Relaxed structures: Pm-3m Ti3InN(111) on Cmcm CaTi2O4(010)

2 cells of Ti3InN(111) on 2 of CaTi2O4(010), with [10-1] along [100]; the film is strained by +3.9% and −2.0% in the plane and −0.8% along its normal. The learned potential PET-MAD placed the film on the substrate, for up to three pairs of terminations. DFT then relaxed up to 6 Å on each side of the interface, with the rest of the substrate held and the rest of the film rigid, and the same atoms of each slab alone.

The interface (12 Ca, 10 In, 10 N, 48 O and 54 Ti atoms), relaxed in r2SCAN+rVV10:
134
Lattice="6.1402 0 0 0 10.0269 0 0 0 40.32" pbc="T T F"
O 1.532 5.865 7.228
O 4.602 5.865 7.228
O 1.532 9.173 7.227
O 4.602 9.173 7.227
Ca 3.067 7.519 7.822
Ca 6.137 7.519 7.822
Ti 1.533 0.53 8.303
Ti 4.603 0.53 8.303
Ti 1.533 4.482 8.307
Ti 4.603 4.482 8.307
O 1.537 2.507 8.586
O 4.607 2.507 8.586
O 3.067 0.091 9.444
O 6.137 0.091 9.444
O 3.067 4.923 9.444
O 6.137 4.923 9.444
O 1.533 7.52 9.867
O 4.603 7.52 9.867
Ca 0.001 2.506 10.489
Ca 3.071 2.506 10.489
Ti 1.535 5.71 10.575
Ti 4.605 5.71 10.575
Ti 1.537 9.33 10.575
Ti 4.607 9.33 10.575
O 1.534 1.068 11.61
O 4.604 1.068 11.61
O 1.534 3.945 11.608
O 4.604 3.945 11.608
O 0 6.101 11.973
O 3.07 6.101 11.973
O 0 8.94 11.974
O 3.07 8.94 11.974
Ti 0 0.642 13.002
Ti 3.07 0.642 13.002
Ti 0 4.371 13.002
Ti 3.07 4.371 13.002
Ca 1.535 7.52 13.031
Ca 4.605 7.52 13.031
O 0 2.507 13.608
O 3.07 2.507 13.608
O 1.535 0 14.202
O 4.605 0 14.202
O 1.535 5.013 14.202
O 4.605 5.013 14.202
O 0 7.52 14.796
O 3.07 7.52 14.796
Ca 1.535 2.507 15.373
Ca 4.605 2.507 15.373
Ti 0 5.656 15.402
Ti 3.07 5.656 15.402
Ti 0 9.384 15.402
Ti 3.07 9.384 15.402
O 0.015 1.079 16.459
O 3.054 1.079 16.459
O 0.018 3.933 16.46
O 3.051 3.933 16.46
O 1.535 6.081 16.795
O 4.605 6.08 16.805
O 1.535 8.957 16.788
O 4.605 8.963 16.802
Ti 1.534 0.643 17.83
Ti 4.604 0.649 17.827
Ti 1.534 4.363 17.831
Ti 4.604 4.362 17.824
Ca 0.001 7.524 17.871
Ca 3.067 7.524 17.871
O 1.534 2.499 18.453
O 4.604 2.499 18.462
O 0.065 10.009 19.04
O 3.003 10.01 19.04
O 0.075 4.991 19.057
O 2.993 4.992 19.057
O 1.534 7.502 19.53
O 4.604 7.517 19.748
Ti 4.604 5.611 20.138
Ca 0 2.517 20.208
Ca 3.069 2.515 20.208
Ti 4.604 9.413 20.182
Ti 1.534 5.783 20.428
Ti 1.534 9.241 20.413
O 4.604 0.955 21.289
O 1.533 1.076 21.326
O 4.604 4.062 21.292
O 1.533 4.014 21.47
Ti 4.601 7.429 22.345
Ti 0.036 0.071 22.601
Ti 3.029 0.071 22.602
Ti 3.156 4.924 22.632
Ti 6.05 4.923 22.634
In 1.532 7.5 22.718
Ti 1.535 2.46 22.916
In 4.6 2.454 23.123
N 4.602 5.955 23.792
N 1.532 0.755 23.974
In 4.6 9.212 24.992
In 1.53 4.245 25.098
Ti 4.601 4.338 25.147
Ti 3.079 6.729 25.075
Ti 6.123 6.73 25.074
Ti 1.53 9.157 25.123
Ti 0.027 1.664 25.241
Ti 3.033 1.664 25.242
N 4.6 2.606 26.314
N 1.53 7.539 26.306
In 1.529 0.911 27.513
Ti 4.598 0.912 27.512
Ti 3.063 3.42 27.513
Ti 6.134 3.418 27.514
Ti 1.528 5.925 27.512
In 4.599 5.925 27.513
Ti 3.064 8.431 27.514
Ti 6.133 8.433 27.513
N 1.527 4.265 28.711
N 4.597 9.278 28.711
Ti 3.064 0.085 29.906
Ti 6.129 0.084 29.901
Ti 1.528 2.6 29.896
In 4.599 2.604 29.858
Ti 3.059 5.097 29.901
Ti 6.134 5.098 29.906
In 1.529 7.617 29.858
Ti 4.598 7.613 29.896
N 1.526 0.938 31.103
N 4.596 5.952 31.103
In 1.522 4.281 32.285
In 4.592 9.295 32.285
Ti 3.044 1.784 32.362
Ti 6.136 1.784 32.354
Ti 4.59 4.342 32.392
Ti 3.065 6.798 32.354
Ti 6.114 6.798 32.362
Ti 1.52 9.355 32.392
N 4.594 2.586 33.127
N 1.524 7.6 33.127

The slab of Cmcm CaTi2O4(010) alone (12 Ca, 48 O and 24 Ti atoms), relaxed in r2SCAN+rVV10:
84
Lattice="6.1402 0 0 0 10.0269 0 0 0 28" pbc="T T F"
O 1.532 5.865 7.027
O 4.602 5.865 7.027
O 1.532 9.173 7.026
O 4.602 9.173 7.026
Ca 3.067 7.519 7.621
Ca 6.137 7.519 7.621
Ti 1.533 0.53 8.102
Ti 4.603 0.53 8.102
Ti 1.533 4.482 8.105
Ti 4.603 4.482 8.105
O 1.537 2.507 8.385
O 4.607 2.507 8.385
O 3.067 0.091 9.243
O 6.137 0.091 9.243
O 3.067 4.923 9.243
O 6.137 4.923 9.243
O 1.533 7.52 9.666
O 4.603 7.52 9.666
Ca 0.001 2.506 10.287
Ca 3.071 2.506 10.287
Ti 1.535 5.71 10.374
Ti 4.605 5.71 10.374
Ti 1.537 9.33 10.373
Ti 4.607 9.33 10.373
O 1.534 1.068 11.409
O 4.604 1.068 11.409
O 1.534 3.945 11.407
O 4.604 3.945 11.407
O 0 6.101 11.772
O 3.07 6.101 11.772
O 0 8.94 11.773
O 3.07 8.94 11.773
Ti 0 0.642 12.801
Ti 3.07 0.642 12.801
Ti 0 4.371 12.801
Ti 3.07 4.371 12.801
Ca 1.535 7.52 12.83
Ca 4.605 7.52 12.83
O 0 2.507 13.407
O 3.07 2.507 13.407
O 1.535 0 14.001
O 4.605 0 14.001
O 1.535 5.013 14.001
O 4.605 5.013 14.001
O 0 7.52 14.595
O 3.07 7.52 14.595
Ca 1.535 2.507 15.172
Ca 4.605 2.507 15.172
Ti 0 5.656 15.201
Ti 3.07 5.656 15.201
Ti 0 9.384 15.201
Ti 3.07 9.384 15.201
O 0 1.099 16.259
O 3.07 1.099 16.259
O 0 3.914 16.259
O 3.07 3.914 16.259
O 1.535 6.077 16.6
O 4.605 6.077 16.6
O 1.535 8.963 16.6
O 4.605 8.963 16.6
Ti 1.535 0.697 17.61
Ti 4.605 0.697 17.61
Ti 1.535 4.317 17.61
Ti 4.605 4.317 17.61
Ca 0 7.52 17.716
Ca 3.07 7.52 17.716
O 1.535 2.507 18.319
O 4.605 2.507 18.319
O 0 5.122 18.764
O 3.07 5.122 18.764
O 0 9.919 18.764
O 3.07 9.919 18.764
O 1.535 7.52 19.639
O 4.605 7.52 19.64
Ti 1.535 5.54 19.916
Ti 4.605 5.54 19.916
Ti 1.535 9.501 19.916
Ti 4.605 9.501 19.917
Ca 0 2.507 20.391
Ca 3.07 2.507 20.392
O 1.535 0.864 20.993
O 4.605 0.864 20.993
O 1.535 4.15 20.993
O 4.605 4.15 20.993

The strained slab of Pm-3m Ti3InN(111) alone (10 In, 10 N and 30 Ti atoms), relaxed in r2SCAN+rVV10:
50
Lattice="6.1402 0 0 0 10.0269 0 0 0 24" pbc="T T F"
In 4.594 2.502 6.654
In 1.524 7.516 6.654
Ti 1.524 2.474 7.011
Ti 4.595 7.488 7.011
Ti 0.046 0.01 7.089
Ti 3.002 0.011 7.088
Ti 3.116 5.024 7.089
Ti 6.073 5.024 7.088
N 1.524 0.875 8.204
N 4.594 5.888 8.204
Ti 3.067 1.72 9.35
In 1.523 4.212 9.336
Ti 6.137 6.733 9.349
In 4.593 9.226 9.336
Ti 6.122 1.719 9.351
Ti 4.595 4.194 9.359
Ti 3.052 6.732 9.351
Ti 1.524 9.207 9.359
N 4.593 2.533 10.547
N 1.523 7.547 10.547
In 1.523 0.878 11.738
Ti 4.592 0.879 11.737
Ti 3.057 3.387 11.738
Ti 6.128 3.385 11.74
Ti 1.522 5.893 11.737
In 4.593 5.892 11.738
Ti 3.058 8.399 11.74
Ti 6.127 8.4 11.738
N 1.521 4.232 12.937
N 4.591 9.245 12.937
Ti 3.058 0.052 14.131
Ti 6.123 0.051 14.127
Ti 1.521 2.567 14.122
In 4.592 2.571 14.083
Ti 3.053 5.064 14.127
Ti 6.128 5.065 14.131
In 1.522 7.585 14.083
Ti 4.592 7.58 14.122
N 1.519 0.905 15.328
N 4.59 5.919 15.328
In 1.515 4.248 16.51
In 4.586 9.262 16.51
Ti 3.038 1.751 16.588
Ti 6.129 1.752 16.579
Ti 4.584 4.309 16.618
Ti 3.059 6.765 16.579
Ti 6.108 6.765 16.588
Ti 1.514 9.322 16.618
N 4.588 2.553 17.352
N 1.518 7.567 17.352

The interface (12 Ca, 10 In, 10 N, 48 O and 54 Ti atoms), relaxed in r2SCAN+rVV10:
134
Lattice="6.1402 0 0 0 10.0269 0 0 0 40.32" pbc="T T F"
O 1.532 4.915 7.072
O 4.602 4.915 7.072
O 0 7.473 7.635
O 3.07 7.473 7.635
Ti 3.061 5.617 7.934
Ti 6.131 5.617 7.934
Ca 1.538 2.568 7.969
Ca 4.608 2.568 7.969
Ti 0.004 9.24 8.046
Ti 3.074 9.24 8.046
O 3.067 1.106 9.036
O 6.137 1.106 9.036
O 0 3.901 9.083
O 3.07 3.901 9.083
O 1.539 6.036 9.446
O 4.609 6.036 9.446
O 1.527 8.966 9.472
O 4.597 8.966 9.472
Ti 1.533 0.662 10.407
Ti 4.603 0.662 10.407
Ti 1.537 4.366 10.456
Ti 4.607 4.366 10.456
Ca 0 7.468 10.488
Ca 3.07 7.468 10.488
O 1.533 2.511 11.088
O 4.604 2.511 11.088
O 3.069 0.041 11.663
O 6.139 0.041 11.663
O 0.001 5.01 11.674
O 3.071 5.01 11.674
O 1.533 7.519 12.26
O 4.604 7.519 12.26
Ca 0 2.507 12.83
Ca 3.07 2.507 12.83
Ti 1.535 5.656 12.859
Ti 4.605 5.656 12.859
Ti 1.535 9.384 12.859
Ti 4.605 9.384 12.859
O 1.535 1.071 13.92
O 4.605 1.071 13.92
O 1.535 3.942 13.92
O 4.605 3.942 13.92
O 0 6.085 14.248
O 3.07 6.085 14.248
O 0 8.955 14.248
O 3.07 8.955 14.248
Ti 0 0.642 15.309
Ti 3.07 0.642 15.309
Ti 0 4.371 15.309
Ti 3.07 4.371 15.309
Ca 1.535 7.52 15.338
Ca 4.605 7.52 15.338
O 0.001 2.513 15.916
O 3.069 2.513 15.916
O 1.535 9.966 16.444
O 4.605 9.954 16.429
O 1.535 5.043 16.491
O 4.605 5.058 16.472
O 0.001 7.5 17.068
O 3.069 7.5 17.068
Ca 4.605 2.543 17.723
Ti 3.078 9.367 17.696
Ti 6.132 9.367 17.696
Ca 1.535 2.55 17.771
Ti 3.078 5.639 17.76
Ti 6.132 5.639 17.761
O 3.106 1.033 18.674
O 6.104 1.033 18.673
O 3.113 4.007 18.749
O 6.097 4.007 18.749
O 1.535 8.94 18.968
O 4.605 8.913 18.969
O 1.535 6.089 19.091
O 4.605 6.122 19.095
Ca 0.004 7.538 20.116
Ca 3.066 7.538 20.116
Ti 4.605 0.634 20.18
Ti 1.535 0.664 20.159
O 1.535 2.491 20.246
Ti 1.535 4.385 20.286
Ti 4.605 4.406 20.3
O 4.605 2.499 20.596
O 0.008 9.774 20.936
O 3.062 9.773 20.936
Ti 4.605 2.46 22.537
Ti 0.045 5.063 22.725
Ti 3.024 5.063 22.725
Ti 3.079 0.083 22.818
Ti 6.13 0.083 22.818
In 1.535 2.563 22.763
In 4.605 7.479 22.923
Ti 1.535 7.513 23.133
N 4.605 0.911 24.048
N 1.535 5.794 24.071
In 4.604 4.238 25.136
Ti 3.08 1.779 25.229
Ti 6.129 1.78 25.229
Ti 1.535 4.201 25.27
Ti 0.022 6.724 25.317
Ti 3.046 6.725 25.317
Ti 4.605 9.241 25.26
In 1.534 9.293 25.251
N 1.534 2.549 26.441
N 4.604 7.59 26.456
Ti 1.533 0.916 27.641
In 4.604 0.915 27.642
Ti 3.069 3.422 27.643
Ti 6.138 3.424 27.642
In 1.534 5.929 27.642
Ti 4.603 5.929 27.641
Ti 3.068 8.437 27.642
Ti 6.139 8.435 27.643
N 4.602 4.268 28.84
N 1.532 9.282 28.84
Ti 3.063 0.088 30.03
Ti 6.139 0.088 30.035
In 1.533 2.608 29.987
Ti 4.603 2.603 30.026
Ti 3.069 5.102 30.035
Ti 6.133 5.101 30.03
Ti 1.532 7.617 30.026
In 4.603 7.621 29.987
N 4.6 0.942 31.232
N 1.53 5.955 31.232
In 4.596 4.285 32.414
In 1.526 9.299 32.414
Ti 3.07 1.788 32.483
Ti 6.119 1.788 32.491
Ti 1.525 4.346 32.521
Ti 0 6.802 32.483
Ti 3.048 6.801 32.491
Ti 4.595 9.359 32.521
N 1.529 2.59 33.256
N 4.599 7.603 33.256

The slab of Cmcm CaTi2O4(010) alone (12 Ca, 48 O and 24 Ti atoms), relaxed in r2SCAN+rVV10:
84
Lattice="6.1402 0 0 0 10.0269 0 0 0 28" pbc="T T F"
O 1.532 4.915 6.988
O 4.602 4.915 6.988
O 0 7.473 7.551
O 3.07 7.473 7.551
Ti 3.061 5.617 7.849
Ti 6.131 5.617 7.849
Ca 1.538 2.568 7.885
Ca 4.608 2.568 7.885
Ti 0.004 9.24 7.962
Ti 3.074 9.24 7.962
O 3.067 1.106 8.952
O 6.137 1.106 8.952
O 0 3.901 8.999
O 3.07 3.901 8.999
O 1.539 6.036 9.362
O 4.609 6.036 9.362
O 1.527 8.966 9.388
O 4.597 8.966 9.388
Ti 1.533 0.662 10.323
Ti 4.603 0.662 10.323
Ti 1.537 4.366 10.372
Ti 4.607 4.366 10.372
Ca 0 7.468 10.404
Ca 3.07 7.468 10.404
O 1.533 2.511 11.005
O 4.604 2.511 11.005
O 3.069 0.041 11.579
O 6.139 0.041 11.579
O 0.001 5.01 11.59
O 3.071 5.01 11.59
O 1.533 7.519 12.176
O 4.604 7.519 12.176
Ca 0 2.507 12.746
Ca 3.07 2.507 12.746
Ti 1.535 5.656 12.775
Ti 4.605 5.656 12.775
Ti 1.535 9.384 12.775
Ti 4.605 9.384 12.775
O 1.535 1.071 13.836
O 4.605 1.071 13.836
O 1.535 3.942 13.836
O 4.605 3.942 13.836
O 0 6.085 14.164
O 3.07 6.085 14.164
O 0 8.955 14.164
O 3.07 8.955 14.164
Ti 0 0.642 15.225
Ti 3.07 0.642 15.225
Ti 0 4.371 15.225
Ti 3.07 4.371 15.225
Ca 1.535 7.52 15.254
Ca 4.605 7.52 15.254
O 0 2.514 15.816
O 3.07 2.514 15.816
O 1.535 5.077 16.388
O 4.605 5.077 16.388
O 1.535 10.004 16.389
O 4.605 10.004 16.389
O 0 7.524 17.002
O 3.07 7.524 17.002
Ca 1.536 2.478 17.597
Ca 4.606 2.477 17.597
Ti 0 9.383 17.606
Ti 3.07 9.383 17.605
Ti 0 5.656 17.669
Ti 3.07 5.655 17.668
O 0.001 1.031 18.629
O 3.071 1.031 18.629
O 0 3.944 18.59
O 3.07 3.944 18.59
O 1.534 6.123 19.034
O 4.605 6.123 19.034
O 1.534 8.943 18.973
O 4.604 8.943 18.973
Ca 3.069 7.575 20.047
Ca 6.139 7.575 20.049
Ti 1.53 0.63 20.144
Ti 4.6 0.63 20.145
Ti 1.533 4.265 20.055
Ti 4.604 4.265 20.055
O 1.534 2.455 20.44
O 4.604 2.455 20.44
O 3.067 9.939 20.989
O 6.137 9.938 20.989

The interface (12 Ca, 10 In, 10 N, 48 O and 54 Ti atoms), relaxed in r2SCAN+rVV10:
134
Lattice="6.1402 0 0 0 10.0269 0 0 0 40.32" pbc="T T F"
O 1.532 4.915 7.31
O 4.602 4.915 7.31
O 0 7.473 7.872
O 3.07 7.473 7.872
Ca 1.538 2.568 8.207
Ca 4.608 2.568 8.207
Ti 3.061 5.617 8.171
Ti 6.131 5.617 8.171
Ti 0.004 9.24 8.284
Ti 3.074 9.24 8.284
O 3.067 1.106 9.274
O 6.137 1.106 9.274
O 0 3.901 9.321
O 3.07 3.901 9.321
O 1.539 6.036 9.683
O 4.609 6.036 9.683
O 1.527 8.966 9.709
O 4.597 8.966 9.709
Ti 1.533 0.662 10.645
Ti 4.603 0.662 10.645
Ti 1.537 4.366 10.693
Ti 4.607 4.366 10.693
Ca 0 7.468 10.726
Ca 3.07 7.468 10.726
O 1.533 2.511 11.326
O 4.604 2.511 11.326
O 3.069 0.041 11.9
O 6.139 0.041 11.9
O 0.001 5.01 11.911
O 3.071 5.01 11.911
O 1.533 7.519 12.498
O 4.604 7.519 12.498
Ca 0 2.507 13.068
Ca 3.07 2.507 13.068
Ti 1.535 5.656 13.097
Ti 4.605 5.656 13.097
Ti 1.535 9.384 13.097
Ti 4.605 9.384 13.097
O 1.535 1.071 14.158
O 4.605 1.071 14.158
O 1.535 3.942 14.158
O 4.605 3.942 14.158
O 0 6.085 14.485
O 3.07 6.085 14.485
O 0 8.955 14.485
O 3.07 8.955 14.485
Ti 0 0.642 15.546
Ti 3.07 0.642 15.546
Ti 0 4.371 15.546
Ti 3.07 4.371 15.546
Ca 1.535 7.52 15.575
Ca 4.605 7.52 15.575
O 0.001 2.509 16.158
O 3.069 2.509 16.158
O 1.535 5.052 16.721
O 4.605 5.054 16.712
O 1.535 9.955 16.681
O 4.605 9.957 16.676
O 3.08 7.5 17.295
O 6.13 7.5 17.295
Ca 4.605 2.515 17.986
Ca 1.535 2.571 18.016
Ti 3.074 5.654 17.98
Ti 6.136 5.654 17.981
Ti 3.079 9.359 17.95
Ti 6.131 9.358 17.951
O 3.093 1.025 18.912
O 6.117 1.025 18.912
O 3.093 4.017 18.979
O 6.117 4.017 18.979
O 1.535 8.903 19.166
O 4.605 8.924 19.247
O 1.535 6.097 19.297
O 4.605 6.127 19.337
Ti 1.535 0.681 20.358
Ti 4.605 4.393 20.448
Ca 0.025 7.513 20.42
Ca 3.045 7.513 20.42
Ti 4.605 0.608 20.524
O 1.536 2.492 20.546
Ti 1.535 4.457 20.558
O 4.604 2.51 20.724
O 0.071 9.745 21.115
O 2.998 9.745 21.114
N 1.535 6.006 22.037
N 4.605 0.817 22.58
Ti 4.603 2.71 22.75
In 1.534 2.573 23.048
Ti 3.139 5.078 22.955
Ti 6.071 5.078 22.956
Ti 0.118 9.947 23.077
Ti 2.951 9.947 23.077
In 4.605 7.553 23.271
Ti 1.536 7.452 23.358
N 4.604 4.16 24.232
N 1.535 9.2 24.436
In 4.604 0.819 25.548
Ti 1.534 0.891 25.535
Ti 3.086 3.311 25.479
Ti 6.122 3.311 25.478
Ti 4.604 5.781 25.52
In 1.533 5.779 25.564
Ti 3.077 8.355 25.656
Ti 6.132 8.355 25.656
N 1.533 2.509 26.743
N 4.603 7.435 26.78
Ti 3.067 1.612 27.962
Ti 6.136 1.61 27.961
Ti 1.532 4.118 27.96
In 4.603 4.118 27.961
Ti 3.066 6.623 27.961
Ti 6.138 6.625 27.962
In 1.532 9.132 27.961
Ti 4.602 9.131 27.96
N 4.599 0.776 29.134
N 1.529 5.789 29.134
In 1.532 2.428 30.315
In 4.603 7.442 30.315
Ti 4.604 2.425 30.355
Ti 0.029 4.961 30.37
Ti 3.029 4.961 30.361
Ti 1.534 7.438 30.355
Ti 3.099 9.975 30.37
Ti 6.099 9.974 30.361
N 4.595 4.136 31.457
N 1.525 9.15 31.457
Ti 3.117 3.266 32.616
Ti 6.08 3.275 32.617
Ti 0.047 8.279 32.616
Ti 3.01 8.289 32.617
Ti 1.526 0.675 32.735
Ti 4.596 5.688 32.735
In 4.603 0.738 33.049
In 1.533 5.752 33.049

The strained slab of Pm-3m Ti3InN(111) alone (10 In, 10 N and 30 Ti atoms), relaxed in r2SCAN+rVV10:
50
Lattice="6.1402 0 0 0 10.0269 0 0 0 24" pbc="T T F"
N 4.605 0.79 6.728
N 1.535 5.804 6.728
In 1.535 2.505 7.375
Ti 4.605 2.561 7.433
Ti 3.107 5.009 7.439
Ti 6.102 5.008 7.439
In 4.605 7.518 7.375
Ti 1.535 7.575 7.433
Ti 0.037 10.022 7.439
Ti 3.032 10.022 7.439
N 4.605 4.18 8.664
N 1.535 9.193 8.664
Ti 1.536 0.824 9.878
In 4.605 0.802 9.859
Ti 3.075 3.302 9.87
Ti 6.135 3.302 9.869
In 1.535 5.815 9.859
Ti 4.606 5.837 9.878
Ti 0.005 8.316 9.87
Ti 3.065 8.315 9.869
N 1.534 2.481 11.071
N 4.604 7.494 11.071
Ti 3.069 1.622 12.266
Ti 6.138 1.619 12.265
Ti 1.534 4.128 12.264
In 4.604 4.128 12.265
Ti 3.068 6.633 12.265
Ti 6.139 6.635 12.266
In 1.534 9.142 12.265
Ti 4.604 9.141 12.264
N 4.601 0.786 13.438
N 1.531 5.799 13.438
In 1.534 2.438 14.618
In 4.604 7.452 14.618
Ti 4.606 2.435 14.659
Ti 0.031 4.971 14.674
Ti 3.031 4.971 14.665
Ti 1.536 7.448 14.659
Ti 3.101 9.985 14.674
Ti 6.101 9.984 14.665
N 4.597 4.146 15.761
N 1.527 9.16 15.761
Ti 3.119 3.276 16.919
Ti 6.082 3.285 16.921
Ti 0.049 8.289 16.919
Ti 3.011 8.298 16.921
Ti 1.528 0.684 17.039
Ti 4.598 5.698 17.039
In 4.605 0.748 17.353
In 1.535 5.762 17.353
